Relaxed structures: Pm-3m FeCo(110) on F-43m CdS(110)

2 cells of FeCo(110) on 1 of CdS(110), with [1-10] along [1-10]; the film is strained by +3.6% and +3.6% in the plane and −4.0% along its normal. The learned potential PET-MAD placed the film on the substrate, for up to three pairs of terminations. DFT then relaxed up to 6 Å on each side of the interface, with the rest of the substrate held and the rest of the film rigid, and the same atoms of each slab alone.

The interface (11 Cd, 12 Co, 12 Fe and 11 S atoms), relaxed in r2SCAN+rVV10:
46
Lattice="4.1451 0 0 0 5.862 0 0 0 46.08" pbc="T T F"
S 2.08 1.59 6.74
Cd 0.007 0.443 7.388
Cd 2.078 2.965 8.837
S 0.005 4.418 9.006
S 2.076 1.511 10.977
Cd 0.003 0.048 11.071
Cd 2.072 2.931 13.081
S 0 4.396 13.081
Cd 0 0 15.154
S 2.072 1.466 15.154
Cd 2.072 2.931 17.227
S 0 4.396 17.227
Cd 0 0 19.299
S 2.072 1.466 19.299
Cd 2.072 2.931 21.372
S 0 4.396 21.372
Cd 4.083 0.048 23.388
S 2.011 1.484 23.477
S 4.016 4.341 25.36
Cd 1.954 2.862 25.611
Cd 0.132 5.231 27.644
S 1.602 2.164 28.069
Fe 1.305 0.594 29.799
Co 3.35 2.176 29.761
Fe 1.302 3.741 29.783
Co 3.339 5.102 29.968
Co 1.275 2.171 31.738
Fe 3.351 0.749 31.761
Fe 3.351 3.592 31.761
Co 1.282 5.097 31.784
Fe 1.272 0.705 33.724
Co 3.344 2.169 33.734
Fe 1.272 3.633 33.726
Co 3.349 5.101 33.725
Fe 3.346 0.704 35.678
Co 1.274 2.17 35.678
Fe 3.346 3.635 35.678
Co 1.274 5.101 35.678
Fe 1.274 0.704 37.598
Co 3.346 2.17 37.598
Fe 1.274 3.635 37.598
Co 3.346 5.101 37.598
Fe 3.346 0.704 39.517
Co 1.274 2.17 39.517
Fe 3.346 3.635 39.517
Co 1.274 5.101 39.517

The strained slab of Pm-3m FeCo(110) alone (12 Co and 12 Fe atoms), relaxed in r2SCAN+rVV10:
24
Lattice="4.1451 0 0 0 5.862 0 0 0 23.04" pbc="T T F"
Fe 1.218 0.968 6.646
Fe 1.218 3.899 6.646
Co 3.292 2.434 6.676
Co 3.292 5.365 6.676
Fe 3.299 0.968 8.547
Fe 3.299 3.899 8.547
Co 1.227 2.434 8.574
Co 1.227 5.365 8.574
Fe 1.216 0.968 10.528
Co 3.288 2.434 10.526
Fe 1.216 3.899 10.528
Co 3.288 5.365 10.526
Fe 3.293 0.968 12.48
Co 1.221 2.434 12.48
Fe 3.293 3.899 12.48
Co 1.221 5.365 12.48
Fe 1.221 0.968 14.399
Co 3.293 2.434 14.399
Fe 1.221 3.899 14.399
Co 3.293 5.365 14.399
Fe 3.293 0.968 16.319
Co 1.221 2.434 16.319
Fe 3.293 3.899 16.319
Co 1.221 5.365 16.319
